Relaxed crystal structures

Mn2RuSn (F-43m), relaxed in r2SCAN:
{"group": "F-43m", "cell": {"a": 6.275}, "sites": [["Mn", "4a", 0, 0, 0], ["Mn", "4c", 0.25, 0.25, 0.25], ["Ru", "4b", 0.5, 0.5, 0.5], ["Sn", "4d", 0.75, 0.75, 0.75]]}

Mn4RuAu (P4/mmm), relaxed in r2SCAN:
{"group": "P4/mmm", "cell": {"a": 3.195, "c": 8.634}, "sites": [["Ru", "1a", 0, 0, 0], ["Mn", "2h", 0.5, 0.5, 0.1613], ["Mn", "2g", 0, 0, 0.3209], ["Au", "1d", 0.5, 0.5, 0.5]]}

Mn6Ru2Au (I4/mmm), relaxed in r2SCAN:
{"group": "I4/mmm", "cell": {"a": 3.173, "c": 25.689}, "sites": [["Au", "2a", 0, 0, 0], ["Mn", "4e", 0, 0, 0.4394], ["Mn", "4e", 0, 0, 0.1143], ["Ru", "4e", 0, 0, 0.332], ["Mn", "4e", 0, 0, 0.2228]]}

Mn6Ru2Pt (I4/mmm), relaxed in r2SCAN:
{"group": "I4/mmm", "cell": {"a": 3.152, "c": 25.547}, "sites": [["Pt", "2a", 0, 0, 0], ["Mn", "4e", 0, 0, 0.4412], ["Mn", "4e", 0, 0, 0.1131], ["Ru", "4e", 0, 0, 0.3334], ["Mn", "4e", 0, 0, 0.223]]}

Mn6Ru2Cu (I4/mmm), relaxed in r2SCAN:
{"group": "I4/mmm", "cell": {"a": 3.116, "c": 25.246}, "sites": [["Cu", "2a", 0, 0, 0], ["Mn", "4e", 0, 0, 0.4456], ["Mn", "4e", 0, 0, 0.1093], ["Ru", "4e", 0, 0, 0.3344], ["Mn", "4e", 0, 0, 0.2221]]}

Mn6Ru2Zn (I4/mmm), relaxed in r2SCAN:
{"group": "I4/mmm", "cell": {"a": 3.137, "c": 25.376}, "sites": [["Zn", "2a", 0, 0, 0], ["Mn", "4e", 0, 0, 0.4429], ["Mn", "4e", 0, 0, 0.111], ["Ru", "4e", 0, 0, 0.3345], ["Mn", "4e", 0, 0, 0.2225]]}

Mn6Ru2Ag (I4/mmm), relaxed in r2SCAN:
{"group": "I4/mmm", "cell": {"a": 3.159, "c": 25.909}, "sites": [["Ag", "2a", 0, 0, 0], ["Mn", "4e", 0, 0, 0.438], ["Mn", "4e", 0, 0, 0.1148], ["Ru", "4e", 0, 0, 0.3318], ["Mn", "4e", 0, 0, 0.223]]}

Mn4RuCu (P4/nmm), relaxed in r2SCAN:
{"group": "P4/nmm", "origin": 2, "cell": {"a": 3.117, "c": 16.735}, "sites": [["Mn", "2c", 0.25, 0.25, 0.0423], ["Ru", "2c", 0.25, 0.25, 0.8728], ["Mn", "2c", 0.25, 0.25, 0.2124], ["Mn", "2c", 0.25, 0.25, 0.7048], ["Cu", "2c", 0.25, 0.25, 0.3775], ["Mn", "2c", 0.25, 0.25, 0.5416]]}

Mn6Ru2Cu (I4/mmm), relaxed in PBE:
{"group": "I4/mmm", "cell": {"a": 3.068, "c": 24.814}, "sites": [["Cu", "2a", 0, 0, 0], ["Mn", "4e", 0, 0, 0.4437], ["Mn", "4e", 0, 0, 0.1063], ["Ru", "4e", 0, 0, 0.3344], ["Mn", "4e", 0, 0, 0.2247]]}
